Relaxed crystal structures

CdInGaO4 (Cmcm), relaxed in r2SCAN:
{"group": "Cmcm", "cell": {"a": 5.775, "b": 9.267, "c": 6.71}, "sites": [["Cd", "4c", 0, 0.3285, 0.25], ["In", "4a", 0, 0, 0], ["Ga", "4c", 0, 0.6572, 0.25], ["O", "8f", 0, 0.2257, 0.5334], ["O", "8g", 0.2468, 0.5237, 0.25]]}

ZnInGaO4 (Cmcm), relaxed in r2SCAN:
{"group": "Cmcm", "cell": {"a": 5.797, "b": 8.961, "c": 6.418}, "sites": [["Zn", "4c", 0, 0.3383, 0.25], ["In", "4a", 0, 0, 0], ["Ga", "4c", 0, 0.6536, 0.25], ["O", "8f", 0, 0.2367, 0.5119], ["O", "8g", 0.2389, 0.5086, 0.25]]}

ZnGaAlO4 (Cmcm), relaxed in r2SCAN:
{"group": "Cmcm", "cell": {"a": 5.51, "b": 8.497, "c": 6.107}, "sites": [["Zn", "4c", 0, 0.3328, 0.25], ["Ga", "4a", 0, 0, 0], ["Al", "4c", 0, 0.6553, 0.25], ["O", "8f", 0, 0.2237, 0.5213], ["O", "8g", 0.2473, 0.5154, 0.25]]}

CdInAlO4 (Cmcm), relaxed in r2SCAN:
{"group": "Cmcm", "cell": {"a": 5.731, "b": 9.068, "c": 6.666}, "sites": [["Cd", "4c", 0, 0.3249, 0.25], ["In", "4a", 0, 0, 0], ["Al", "4c", 0, 0.6549, 0.25], ["O", "8f", 0, 0.2298, 0.5419], ["O", "8g", 0.2437, 0.5299, 0.25]]}

ZnScAlO4 (Cmcm), relaxed in r2SCAN:
{"group": "Cmcm", "cell": {"a": 5.676, "b": 8.733, "c": 6.274}, "sites": [["Zn", "4c", 0, 0.3336, 0.25], ["Sc", "4a", 0, 0, 0], ["Al", "4c", 0, 0.6487, 0.25], ["O", "8f", 0, 0.2368, 0.5225], ["O", "8g", 0.2414, 0.5144, 0.25]]}

MgInAlO4 (Cmcm), relaxed in r2SCAN:
{"group": "Cmcm", "cell": {"a": 5.775, "b": 8.789, "c": 6.384}, "sites": [["Mg", "4c", 0, 0.3398, 0.25], ["In", "4a", 0, 0, 0], ["Al", "4c", 0, 0.6524, 0.25], ["O", "8f", 0, 0.2399, 0.5217], ["O", "8g", 0.2332, 0.5148, 0.25]]}
